Relaxed structures: Fm-3m Au(100) on R-3m NaRhO2(10-14)

9 cells of Au(100) on 4 of NaRhO2(10-14), with [01-1] along [4-40-1]; the film is strained by +0.9% and +0.5% in the plane and −1.2% along its normal. The learned potential PET-MAD placed the film on the substrate, for up to three pairs of terminations. DFT then relaxed up to 6 Å on each side of the interface, with the rest of the substrate held and the rest of the film rigid, and the same atoms of each slab alone.

The interface (Au54Na36O72Rh36), relaxed in r2SCAN+rVV10:
198
Lattice="6.2216 6.1989 0 -6.2216 6.1989 0 0 0 44.8" pbc="T T F"
Na -3.113 6.116 7.217
Na -0.003 6.116 7.217
Na 3.108 6.116 7.217
Na -0.002 12.315 7.217
O -1.561 1.681 7.253
O 1.55 1.681 7.253
O -1.561 7.88 7.253
O 1.55 7.88 7.253
Rh -0.007 2.977 7.38
Rh -3.118 9.176 7.38
Rh -0.007 9.176 7.38
Rh 3.104 9.176 7.38
O -1.562 4.363 7.469
O 1.549 4.363 7.469
O -1.562 10.562 7.469
O 1.549 10.562 7.469
O -3.113 3.203 9.367
O -0.002 3.203 9.367
O 3.108 3.203 9.367
O -0.002 9.402 9.367
Rh -1.559 4.56 9.527
Rh 1.552 4.56 9.527
Na -4.669 7.625 9.522
Na -1.558 7.625 9.522
Na 1.553 7.625 9.522
Na 4.664 7.625 9.522
Rh -1.559 10.759 9.527
Rh 1.552 10.759 9.527
O -3.114 5.905 9.651
O -0.003 5.905 9.651
O 3.108 5.905 9.651
O -0.003 12.104 9.651
O -4.667 4.761 11.603
O -1.556 4.761 11.603
O 1.555 4.761 11.603
O 4.665 4.761 11.603
Na -0.001 3.026 11.723
Rh -3.112 6.125 11.713
Rh -0.001 6.125 11.713
Rh 3.11 6.125 11.713
Na -3.111 9.225 11.723
Na -0.001 9.225 11.723
Na 3.11 9.225 11.723
Rh -0.001 12.323 11.713
O -4.666 7.489 11.838
O -1.555 7.489 11.838
O 1.555 7.489 11.838
O 4.666 7.489 11.838
O 0 0.134 13.762
O -3.111 6.333 13.762
O 0 6.333 13.762
O 3.111 6.333 13.762
Na -1.555 4.592 13.898
Na 1.555 4.592 13.898
Rh -4.666 7.692 13.898
Rh -1.555 7.692 13.898
Rh 1.555 7.692 13.898
Rh 4.666 7.692 13.898
Na -1.555 10.791 13.898
Na 1.555 10.791 13.898
O 0 2.852 14.034
O -3.111 9.05 14.034
O 0 9.05 14.034
O 3.111 9.05 14.034
O -1.555 1.695 15.958
O 1.555 1.695 15.958
O -1.555 7.894 15.958
O 1.555 7.894 15.958
Rh 0 3.054 16.093
Na -3.111 6.153 16.093
Na 0 6.153 16.093
Na 3.111 6.153 16.093
Rh -3.111 9.253 16.093
Rh 0 9.253 16.093
Rh 3.111 9.253 16.093
Na 0 12.352 16.093
O -1.555 4.413 16.229
O 1.555 4.413 16.229
O -1.555 10.611 16.229
O 1.555 10.611 16.229
O -3.111 3.256 18.153
O 0 3.256 18.153
O 3.111 3.256 18.153
O 0 9.455 18.153
Rh -1.555 4.615 18.289
Rh 1.555 4.615 18.289
Na -4.666 7.714 18.289
Na -1.555 7.714 18.289
Na 1.555 7.714 18.289
Na 4.666 7.714 18.289
Rh -1.555 10.814 18.289
Rh 1.555 10.814 18.289
O -3.111 5.974 18.425
O 0 5.974 18.425
O 3.111 5.974 18.425
O 0 12.173 18.425
O -4.668 4.812 20.349
O -1.553 4.812 20.349
O 1.558 4.816 20.347
O 4.664 4.815 20.347
Na 0.002 3.066 20.49
Rh -3.11 6.171 20.479
Rh 0.001 6.175 20.483
Rh 3.111 6.178 20.487
Na -3.111 9.265 20.484
Na -0.001 9.265 20.49
Na 3.111 9.267 20.492
Rh -0.001 12.373 20.483
O -4.666 7.524 20.597
O -1.555 7.524 20.598
O 1.556 7.53 20.614
O 4.667 7.53 20.614
O 0.002 0.186 22.539
O -3.11 6.378 22.533
O 0 6.385 22.54
O 3.112 6.394 22.543
Na -1.546 4.626 22.702
Na 1.566 4.644 22.68
Na 4.658 4.643 22.682
Rh -4.664 7.727 22.68
Rh -1.556 7.727 22.681
Rh 1.556 7.73 22.701
Rh 4.668 7.73 22.7
Na 1.55 10.825 22.702
O 0.002 2.868 22.879
O -3.11 9.064 22.855
O 0 9.067 22.879
O 3.112 9.072 22.877
O -1.548 1.68 24.727
O 1.57 1.671 24.695
O -1.568 7.871 24.697
O 1.551 7.88 24.728
Rh 0.025 3.041 24.934
O 1.554 4.359 24.927
Na -3.11 6.128 24.887
Na -0.012 6.137 24.931
Rh -0.022 9.239 24.935
Rh -3.111 9.262 24.892
O -1.552 10.558 24.932
Na 0.014 12.334 24.927
O -1.548 4.344 25.038
Na 3.113 6.137 25.028
Rh 3.113 9.22 24.951
O 1.551 10.543 25.038
Au 1.024 2.154 27.397
Au 3.141 4.191 27.442
Au -1.043 4.274 27.354
Au -0.974 8.35 27.402
Au 1.084 10.476 27.354
Au 3.132 8.387 27.473
Au 1.112 6.332 27.568
Au 5.157 6.337 27.574
Au -3.087 6.373 27.651
Au -1.015 2.243 29.446
Au 1.027 4.222 29.402
Au 1.062 8.439 29.447
Au -0.977 10.422 29.407
Au -3.089 4.244 29.456
Au -5.191 6.314 29.458
Au -0.982 6.311 29.458
Au 3.133 6.297 29.489
Au -3.087 8.437 29.473
Au 1.057 2.188 31.461
Au -1.012 4.265 31.471
Au 3.135 4.257 31.457
Au -3.087 6.331 31.457
Au 1.062 6.322 31.458
Au 5.207 6.323 31.458
Au -1.01 8.386 31.461
Au 3.134 8.388 31.464
Au 1.059 10.465 31.472
Au -1.014 2.191 33.472
Au -3.088 4.258 33.472
Au 1.06 4.258 33.472
Au -5.162 6.324 33.472
Au -1.014 6.324 33.472
Au 3.134 6.324 33.472
Au -3.088 8.39 33.472
Au 1.06 8.39 33.472
Au -1.014 10.456 33.472
Au 1.055 2.184 35.512
Au -1.019 4.251 35.512
Au 3.129 4.251 35.512
Au -3.093 6.317 35.512
Au 1.055 6.317 35.512
Au 5.203 6.317 35.512
Au -1.019 8.383 35.512
Au 3.129 8.383 35.512
Au 1.055 10.45 35.512
Au -1.018 2.185 37.52
Au -3.092 4.251 37.52
Au 1.056 4.251 37.52
Au -5.166 6.317 37.52
Au -1.018 6.317 37.52
Au 3.13 6.317 37.52
Au -3.092 8.383 37.52
Au 1.056 8.383 37.52
Au -1.018 10.45 37.52

The strained slab of Fm-3m Au(100) alone (Au54), relaxed in r2SCAN+rVV10:
54
Lattice="6.2216 6.1989 0 -6.2216 6.1989 0 0 0 24" pbc="T T F"
Au 1.061 2.186 7.039
Au -1.013 4.252 7.039
Au 3.135 4.252 7.039
Au -3.087 6.318 7.039
Au 1.061 6.318 7.039
Au 5.208 6.319 7.039
Au -1.013 8.384 7.039
Au 3.134 8.385 7.039
Au 1.06 10.451 7.039
Au -1.014 2.186 8.998
Au -3.087 4.252 8.998
Au 1.06 4.252 8.998
Au -5.161 6.318 8.998
Au -1.013 6.318 8.998
Au 3.134 6.318 8.998
Au -3.087 8.384 8.998
Au 1.06 8.384 8.998
Au -1.014 10.451 8.998
Au 1.06 2.185 11.005
Au -1.014 4.251 11.005
Au 3.134 4.251 11.005
Au -3.088 6.318 11.005
Au 1.06 6.318 11.005
Au 5.208 6.318 11.005
Au -1.014 8.384 11.005
Au 3.134 8.384 11.005
Au 1.06 10.45 11.005
Au -1.014 2.184 13.014
Au -3.088 4.25 13.014
Au 1.06 4.25 13.014
Au -5.162 6.317 13.014
Au -1.014 6.317 13.014
Au 3.134 6.317 13.014
Au -3.088 8.383 13.014
Au 1.06 8.383 13.014
Au -1.014 10.449 13.014
Au 1.055 2.177 15.054
Au -1.019 4.244 15.054
Au 3.129 4.244 15.054
Au -3.093 6.31 15.054
Au 1.055 6.31 15.054
Au 5.202 6.31 15.054
Au -1.019 8.376 15.054
Au 3.129 8.376 15.054
Au 1.055 10.443 15.054
Au -1.018 2.178 17.062
Au -3.092 4.244 17.062
Au 1.056 4.244 17.062
Au -5.166 6.31 17.062
Au -1.018 6.31 17.062
Au 3.13 6.31 17.062
Au -3.092 8.376 17.062
Au 1.056 8.376 17.062
Au -1.018 10.443 17.062
